Relaxed structures from a DFT study of an N dangling bond (backed by two Ga and one Al) near the interface of Si3N4 on the polar faces of Al0.25Ga0.75N

They can include metastable forms and reference structures, such as a clean host or a free molecule. Learned potentials proposed many of the starting structures, and made any amorphous part.

A periodic cell (Al40Ga110H41N292Si100, net moment 1 μB), relaxed in HSE06:
583
Lattice="11.0371 11.4701 0 -11.9201 11.4701 0 -0.3003 -0.2072 23.7841" pbc="T T T"
H -4.181 10.316 0.019
N -1.259 1.214 0.473
N 0.039 6.633 0.531
N -1.722 12.671 0.473
N -0.398 18.101 0.532
N -2.303 4.413 0.676
N -2.745 15.874 0.678
N 0.755 3.528 0.834
N 2.12 8.901 0.842
N -0.916 9.682 0.827
N -7.17 11.077 0.769
N 4.288 11.081 0.772
N -4.927 13.45 0.8
N 6.555 13.464 0.777
N -8.087 14.187 0.831
N 3.389 14.187 0.831
N 0.31 14.993 0.835
N -5.83 16.496 0.762
N 5.648 16.5 0.762
N 1.69 20.37 0.843
N -1.336 21.147 0.808
N -3.172 7.375 0.918
N -6.231 8.042 0.914
N 5.236 8.041 0.89
N -3.607 18.83 0.909
N 3.1 5.808 0.958
N -4.006 10.421 1.006
N 7.498 10.436 1.013
N -10.276 11.888 0.957
N 1.192 11.888 0.957
N 2.66 17.278 0.961
Ga -3.176 13.967 1.244
Ga 8.306 13.973 1.237
Ga -1.337 7.859 1.332
Al -2.226 10.971 1.319
Al 9.283 10.977 1.272
Ga 6.099 11.743 1.348
Ga -1.777 19.329 1.325
Al 0.419 1.686 1.356
Ga -0.525 4.876 1.392
Ga -3.645 5.576 1.439
Al 4.765 6.269 1.446
Ga 1.787 7.052 1.371
Al 0.838 10.191 1.422
Ga -5.38 11.745 1.422
Ga -8.55 12.365 1.435
Ga 2.916 12.369 1.438
Al -0.038 13.15 1.356
Ga -6.231 14.661 1.396
Ga 5.246 14.664 1.389
Ga -0.968 16.343 1.392
Ga -4.085 17.039 1.44
Ga 1.349 18.522 1.373
Al 0.409 21.66 1.419
Ga 2.582 4.098 1.455
Ga -4.489 8.632 1.544
Ga 6.99 8.638 1.466
Ga -7.572 9.33 1.495
Ga 3.899 9.328 1.489
Ga 2.137 15.567 1.456
Al 4.323 17.74 1.453
N -2.685 2.517 3.242
N -2.25 10.938 3.236
N 9.233 10.937 3.204
N 0.363 1.759 3.27
N -0.514 4.848 3.305
N -1.375 7.842 3.292
N 0.862 10.076 3.329
N 6.091 11.671 3.322
N -0.083 13.228 3.272
N -3.127 13.986 3.252
N 5.222 14.791 3.348
N -0.955 16.317 3.305
N -1.815 19.312 3.284
N 0.424 21.547 3.326
N 2.577 4.056 3.402
N -3.652 5.548 3.363
N -6.651 6.329 3.373
N 4.829 6.329 3.366
N 1.733 7.113 3.367
N 6.949 8.617 3.399
N -7.578 9.322 3.42
N 3.898 9.321 3.412
N -5.391 11.675 3.37
N -8.423 12.426 3.382
N 3.052 12.427 3.382
N -6.257 14.792 3.354
N 2.134 15.526 3.403
N -4.093 17.017 3.362
N 1.292 18.584 3.369
N -4.529 8.614 3.452
Ga -2.275 4.287 3.946
Al 3.044 5.831 3.915
Ga -0.931 9.648 3.93
Ga 7.454 10.431 3.935
Ga -10.23 11.918 3.913
Ga 1.246 11.917 3.915
Ga -1.821 12.713 3.941
Ga 9.658 12.713 3.926
Ga -4.921 13.484 3.926
Ga 6.558 13.477 3.905
Ga -2.717 15.758 3.949
Al 2.601 17.3 3.918
Ga -1.371 21.116 3.918
Ga 0.805 3.523 3.963
Ga -0.032 6.608 3.99
Ga -3.147 7.342 3.976
Al -6.261 8.078 4.014
Al 5.223 8.081 3.993
Al 2.141 8.854 3.993
Ga -4.024 10.435 3.97
Ga -7.131 11.143 4.035
Ga 4.352 11.143 4.014
Ga -8.015 14.226 3.987
Ga 3.464 14.226 3.984
Ga 0.362 14.992 3.963
Al -5.831 16.527 3.97
Al 5.649 16.524 3.97
Ga -0.474 18.078 3.988
Ga -3.593 18.818 3.955
Al 1.7 20.324 3.996
N 3.002 5.844 5.843
N 2.558 17.313 5.846
N -1.381 1.225 5.88
N 0.776 3.544 5.917
N -2.226 4.298 5.896
N -0.03 6.558 5.94
N -3.142 7.359 5.912
N -6.285 8.128 5.893
N 5.199 8.13 5.876
N -9.313 8.851 5.897
N 2.167 8.852 5.894
N -0.942 9.65 5.881
N -4.054 10.454 5.921
N 7.424 10.454 5.895
N -10.224 11.93 5.887
N 1.254 11.93 5.889
N -1.822 12.697 5.894
N -4.931 13.428 5.899
N 6.547 13.423 5.882
N -8.024 14.22 5.928
N 3.455 14.22 5.926
N 0.334 15.014 5.918
N -2.667 15.771 5.899
N -5.812 16.513 5.855
N 5.667 16.51 5.856
N -0.473 18.029 5.938
N -3.586 18.833 5.896
N -1.384 21.121 5.871
N -7.108 11.129 5.985
N 4.374 11.129 5.968
Ga 0.385 1.736 6.55
Ga -2.717 2.495 6.501
Ga 2.571 4.052 6.518
Al -0.495 4.801 6.52
Ga -3.604 5.556 6.494
Ga -6.704 6.318 6.513
Ga 4.777 6.323 6.507
Al 1.724 7.093 6.487
Ga -1.364 7.873 6.532
Ga -4.502 8.643 6.504
Ga 6.978 8.646 6.493
Al -7.583 9.363 6.522
Al 3.9 9.364 6.511
Ga -10.647 10.146 6.542
Ga 0.834 10.145 6.544
Ga -2.266 10.916 6.543
Ga 9.209 10.915 6.53
Al -5.371 11.683 6.531
Al 6.11 11.68 6.518
Ga -3.157 13.969 6.511
Ga -6.25 14.729 6.53
Ga 5.23 14.725 6.525
Ga 2.129 15.521 6.519
Al -0.937 16.272 6.521
Ga -4.046 17.031 6.49
Al 1.281 18.563 6.489
Ga -1.809 19.344 6.524
Ga -8.466 12.434 6.561
Ga 3.016 12.432 6.555
Ga -0.055 13.207 6.555
N -2.722 2.499 8.445
N -0.487 4.789 8.416
N -3.651 5.551 8.43
N 1.728 7.094 8.378
N -4.533 8.625 8.448
N 6.947 8.627 8.439
N -7.556 9.327 8.412
N 3.925 9.328 8.404
N -5.382 11.686 8.435
N 6.098 11.684 8.424
N -0.929 16.26 8.418
N -4.092 17.025 8.428
N 1.284 18.564 8.379
N 0.416 1.699 8.521
N 2.612 4.008 8.479
N -6.652 6.313 8.472
N 4.828 6.316 8.468
N -1.373 7.909 8.473
N -10.634 10.189 8.515
N 0.847 10.189 8.517
N -2.267 10.914 8.494
N 9.21 10.913 8.484
N -8.497 12.47 8.523
N 2.984 12.468 8.519
N -0.024 13.17 8.525
N -3.162 13.972 8.453
N -6.288 14.755 8.489
N 5.192 14.751 8.484
N 2.17 15.476 8.479
N -1.816 19.38 8.467
Ga -2.28 4.307 9.024
Al -5.372 5.03 9.047
Ga -0.037 6.601 9.023
Ga -3.165 7.357 9.014
Al -6.256 8.087 9.027
Al 5.225 8.09 9.024
Ga -2.722 15.781 9.027
Al -5.813 16.504 9.048
Ga -0.482 18.073 9.023
Ga -3.607 18.83 9.013
Ga -1.391 1.233 9.101
Ga 0.844 3.514 9.126
Ga 3.024 5.815 9.087
Ga -9.325 8.856 9.107
Ga 2.157 8.856 9.104
Ga -4.052 10.407 9.084
Ga 7.427 10.407 9.08
Ga -7.167 11.132 9.062
Ga 4.314 11.132 9.058
Ga -1.832 12.705 9.107
Ga -4.939 13.469 9.09
Ga 6.54 13.465 9.086
Al -8.022 14.228 9.1
Al 3.457 14.226 9.098
Ga 0.402 14.985 9.128
Ga 2.58 17.283 9.089
Ga -0.918 9.692 9.188
Al -10.203 11.922 9.162
Al 1.278 11.922 9.162
Ga -1.362 21.162 9.185
N -2.283 4.31 10.948
N -5.351 4.997 10.942
N -0.018 6.64 10.947
N -3.137 7.378 10.922
N -6.269 8.082 10.915
N 5.212 8.084 10.913
N -5.792 16.471 10.944
N -0.462 18.112 10.948
N -3.579 18.851 10.922
N -1.411 1.293 11.046
N 2.966 5.842 11.035
N -4.049 10.409 11.048
N 7.43 10.409 11.044
N -7.213 11.045 11.003
N 4.268 11.045 11
N -8.018 14.234 11
N 3.461 14.233 10.999
N -2.726 15.784 10.952
N 2.521 17.31 11.037
N 0.821 3.495 11.123
N -9.303 8.805 11.076
N 2.179 8.805 11.073
N -10.234 11.92 11.085
N 1.245 11.92 11.085
N -1.853 12.765 11.051
N -4.883 13.45 11.061
N 6.596 13.447 11.058
N 0.378 14.967 11.126
N -0.922 9.752 11.208
N -1.365 21.222 11.206
Ga -0.51 4.863 11.522
Ga -0.953 16.335 11.526
Al 0.353 1.707 11.641
Al -2.692 2.576 11.574
Ga -3.618 5.616 11.578
Ga -6.697 6.268 11.556
Ga 4.783 6.272 11.559
Ga -1.382 7.897 11.601
Ga -4.497 8.592 11.563
Ga 6.983 8.594 11.566
Al -7.554 9.262 11.599
Al 3.927 9.263 11.599
Ga -5.456 11.637 11.592
Ga 6.024 11.635 11.594
Al -0.088 13.177 11.643
Al -3.134 14.049 11.576
Ga -6.252 14.699 11.627
Ga 5.227 14.696 11.626
Ga -4.06 17.091 11.583
Ga -1.825 19.369 11.605
Al 1.669 7.071 11.674
Ga -8.446 12.435 11.701
Ga 3.034 12.434 11.7
Al 1.225 18.541 11.676
Ga 2.605 4.057 11.78
Ga -2.348 11.026 11.752
Ga 9.13 11.025 11.751
Ga 2.162 15.526 11.781
Ga -10.538 10.116 11.863
Ga 0.943 10.116 11.862
H 0.236 1.507 13.22
H -0.201 12.978 13.222
H -8.215 12.59 13.284
H 3.262 12.584 13.283
N -2.536 2.942 13.381
N -0.683 5.196 13.45
N -4.506 8.271 13.45
N -5.826 11.496 13.425
N 5.657 11.492 13.429
N -2.98 14.417 13.383
N -3.403 5.763 13.493
N -6.471 6.099 13.455
N 5.01 6.106 13.459
N 1.386 7.156 13.546
N -1.495 7.809 13.493
N 6.975 8.28 13.455
N -1.127 16.67 13.454
N -3.845 17.241 13.499
N 0.942 18.626 13.549
N -1.937 19.284 13.5
N -7.428 8.685 13.553
N 4.054 8.688 13.555
N 2.948 4.281 13.658
N -6.351 14.61 13.732
N 5.13 14.605 13.733
N 2.506 15.746 13.66
N -9.913 9.832 13.817
N 1.57 9.832 13.813
N -2.902 11.477 13.807
N 8.578 11.472 13.809
H -0.019 4.532 13.873
Si -2.326 4.562 13.926
H -7.221 9.617 13.943
H 4.258 9.621 13.944
H -5.38 14.864 13.945
H 6.1 14.861 13.945
Si -2.77 16.037 13.93
H -0.462 16.006 13.877
Si -3.09 7.405 14.005
Si -5.997 7.61 14.04
Si 5.486 7.617 14.048
Si -3.532 18.883 14.016
Si -0.221 6.838 14.112
Si -0.664 18.311 14.118
Si -7.372 16.124 14.216
Si 4.106 16.118 14.217
H 0.452 2.648 14.307
Si 2.378 8.347 14.313
H 0.009 14.122 14.308
Si 1.934 19.817 14.314
H -2.163 10.985 14.359
H 9.318 10.981 14.36
Si -4.525 11.197 14.489
Si 6.957 11.19 14.496
Si -6.312 12.825 14.455
Si 5.173 12.822 14.46
Si -3.08 13.198 14.567
Si 8.401 13.194 14.567
N 0.554 3.391 15.007
N 0.112 14.861 15.011
Si 2.173 3.909 15.124
Si -10.586 10.604 15.114
Si 0.897 10.606 15.109
Si 1.731 15.377 15.127
N -4.659 12.862 15.151
N 6.824 12.859 15.155
N -10.397 12.275 15.383
N 1.087 12.277 15.38
N -0.806 10.656 15.528
N -1.251 22.122 15.539
N -2.274 4.316 15.593
N -2.718 15.788 15.597
N -3.023 7.853 15.711
N -8.554 14.217 15.707
N 2.928 14.216 15.71
N -3.465 19.33 15.726
N -1.377 1.839 15.767
N -5.798 7.657 15.751
N 5.687 7.663 15.761
N -4.895 10.182 15.787
N 6.589 10.186 15.803
N -7.262 11.949 15.77
N 4.222 11.948 15.776
N -1.819 13.311 15.766
N -0.394 6.788 15.864
N -7.225 16.31 15.949
N 4.256 16.307 15.949
N -0.836 18.262 15.872
Si -0.861 3.46 16.024
N -8.677 8.05 16.006
N 2.805 8.05 16.006
Si -1.304 14.932 16.027
Si -0.099 0.809 16.141
Si -0.537 12.282 16.134
Si -8.899 12.656 16.144
Si 2.585 12.654 16.145
H -2.439 5.106 16.2
H -2.884 16.577 16.205
N 1.94 5.257 16.253
Si -4.451 8.592 16.288
Si 7.03 8.598 16.315
N 1.499 16.726 16.258
Si -1.68 7.582 16.745
Si -7.112 7.934 16.745
N 1.278 10.022 16.746
Si 4.368 7.937 16.751
N -10.201 10.023 16.753
Si -6.214 10.871 16.775
Si 5.27 10.872 16.79
Si -7.393 14.82 16.843
Si 4.091 14.817 16.845
Si -2.12 19.056 16.758
H -5.513 13.532 16.927
H 5.971 13.527 16.939
Si 0.484 5.753 17.005
Si 0.043 17.225 17.011
Si 3.433 5.401 17.058
Si -0.372 10.202 17.147
Si 2.993 16.867 17.057
Si -0.813 21.671 17.158
Si -8.974 9.165 17.447
Si 2.504 9.166 17.446
N -7.242 9.581 17.376
N 4.235 9.583 17.381
N -0.416 4.216 17.467
N -0.858 15.689 17.469
N -6.238 13.835 17.581
N 5.243 13.831 17.589
H -4.673 6.053 17.696
H -5.115 17.533 17.71
N -1.187 8.917 17.784
N -9.333 12.833 17.789
N 2.147 12.83 17.789
N -1.627 20.389 17.801
N -0.149 0.317 17.866
N -2.082 6.433 17.941
N -0.59 11.787 17.858
N 4.046 6.709 17.955
N -4.404 8.773 18.003
N 7.069 8.781 18.035
N -5.084 11.596 18.031
N -2.524 17.909 17.956
N 3.606 18.178 17.951
N 3.489 4.012 18.061
N 6.397 11.592 18.058
N 3.053 15.48 18.063
H -9.894 12.098 18.19
H 1.582 12.097 18.188
N 0.598 6.75 18.437
N 0.154 18.223 18.445
H -3.178 13.62 18.526
H 8.299 13.616 18.532
Si -3.552 5.997 18.649
Si -4.118 10.366 18.728
Si -3.994 17.472 18.663
Si 7.356 10.367 18.78
Si -9.251 14.206 18.798
Si 2.234 14.203 18.797
Si -1.42 3.895 18.905
Si -1.863 15.368 18.907
N -1.831 2.213 18.983
Si -6.023 12.756 19.009
Si 5.455 12.755 19.024
N -2.272 13.685 18.977
N -3.127 4.434 19.2
Si -0.915 6.517 19.225
N -9.373 8.85 19.186
N 2.103 8.848 19.182
N -3.568 15.905 19.203
Si -1.357 17.993 19.24
Si -1.118 0.689 19.282
N -2.508 10.678 19.349
Si -1.56 12.159 19.273
N 8.974 10.68 19.371
Si -1.378 9.301 19.483
Si -1.82 20.774 19.499
Si -4.982 8.129 19.566
Si 6.5 8.133 19.6
Si 4.267 6.285 19.674
Si 3.828 17.753 19.671
N 1.297 3.034 19.827
Si 1.597 7.269 19.784
N -6.945 11.41 19.811
N 4.539 11.401 19.83
N 0.864 14.505 19.828
Si 1.158 18.739 19.787
N -0.55 4.983 19.931
N -0.989 16.453 19.935
N -8.109 13.769 19.98
N 3.382 13.76 19.973
N -6.501 16.38 20.029
N 4.978 16.38 20.03
N 2.556 5.865 20.126
N -3.986 6.866 20.099
N -6.588 7.93 20.119
N 4.888 7.928 20.134
N 2.118 17.335 20.125
N -4.427 18.33 20.119
N -1.588 7.779 20.166
N -4.843 9.758 20.168
N 6.65 9.75 20.232
N -5.527 13.959 20.224
N 5.956 13.96 20.233
N -2.036 19.253 20.187
Si -4.376 4.061 20.296
Si -4.819 15.528 20.296
N -0.034 9.894 20.433
Si -9.763 10.067 20.425
Si 1.71 10.066 20.42
N -9.786 11.793 20.361
N 1.693 11.793 20.356
N -0.47 21.362 20.447
Si 1.122 4.663 20.467
Si 0.685 16.132 20.468
Si -7.029 14.842 20.612
Si 4.452 14.84 20.615
Si -6.698 9.745 20.651
Si 4.781 9.739 20.673
Si -8.153 12.206 20.654
Si 3.325 12.202 20.658
Si 1.124 1.604 20.908
H -0.391 10.706 20.949
Si 0.684 13.072 20.905
N -0.494 0.938 21.005
N -0.934 12.408 20.996
H -0.825 22.176 20.961
Si -2.791 7.377 21.317
H 0.143 8.224 21.346
Si -3.235 18.835 21.34
N 0.69 7.366 21.396
N 0.251 18.832 21.399
H -0.294 19.692 21.352
N -8.34 9.892 21.519
N 3.122 9.887 21.522
Si -4.22 10.093 21.766
Si 7.223 10.065 21.888
N -4.135 4.332 22.034
N -3.547 11.746 22.02
N -4.574 15.791 22.035
N 7.928 11.72 22.09
N 0.769 4.831 22.181
N -1.938 6.033 22.211
N -3.283 8.743 22.175
N 8.175 8.706 22.233
N 0.333 16.297 22.182
N -2.373 17.491 22.216
N 5.498 10.131 22.295
N -5.949 10.151 22.253
H -4.352 12.295 22.338
N -7.856 12.412 22.332
N 3.613 12.41 22.335
N -7.415 15.115 22.268
N 4.061 15.114 22.268
Si -1.666 1.252 22.389
N 1.665 2.3 22.396
N -1.375 3.036 22.383
H -6.025 6.141 22.392
H 5.464 6.137 22.391
H 7.135 12.277 22.428
Si -2.11 12.723 22.376
N 1.221 13.766 22.395
N -1.813 14.502 22.382
Si -0.172 6.241 22.491
Si -0.608 17.706 22.494
Si -2.524 4.408 22.687
Si -2.964 15.869 22.69
Si -7.428 10.83 22.804
Si 4.018 10.823 22.811
Si -6.158 16.218 22.791
Si 5.316 16.223 22.791
Si 0.365 3.352 22.895
Si -8.501 13.884 22.895
Si 2.973 13.884 22.895
Si -0.075 14.818 22.895
H 1.885 8.681 23.606
H -1.263 9.458 23.589
H 1.46 20.15 23.607
H -1.67 20.913 23.57
H -3.525 7.332 23.693
H -6.502 7.886 23.68
H 4.942 7.883 23.655
H -3.948 18.779 23.682
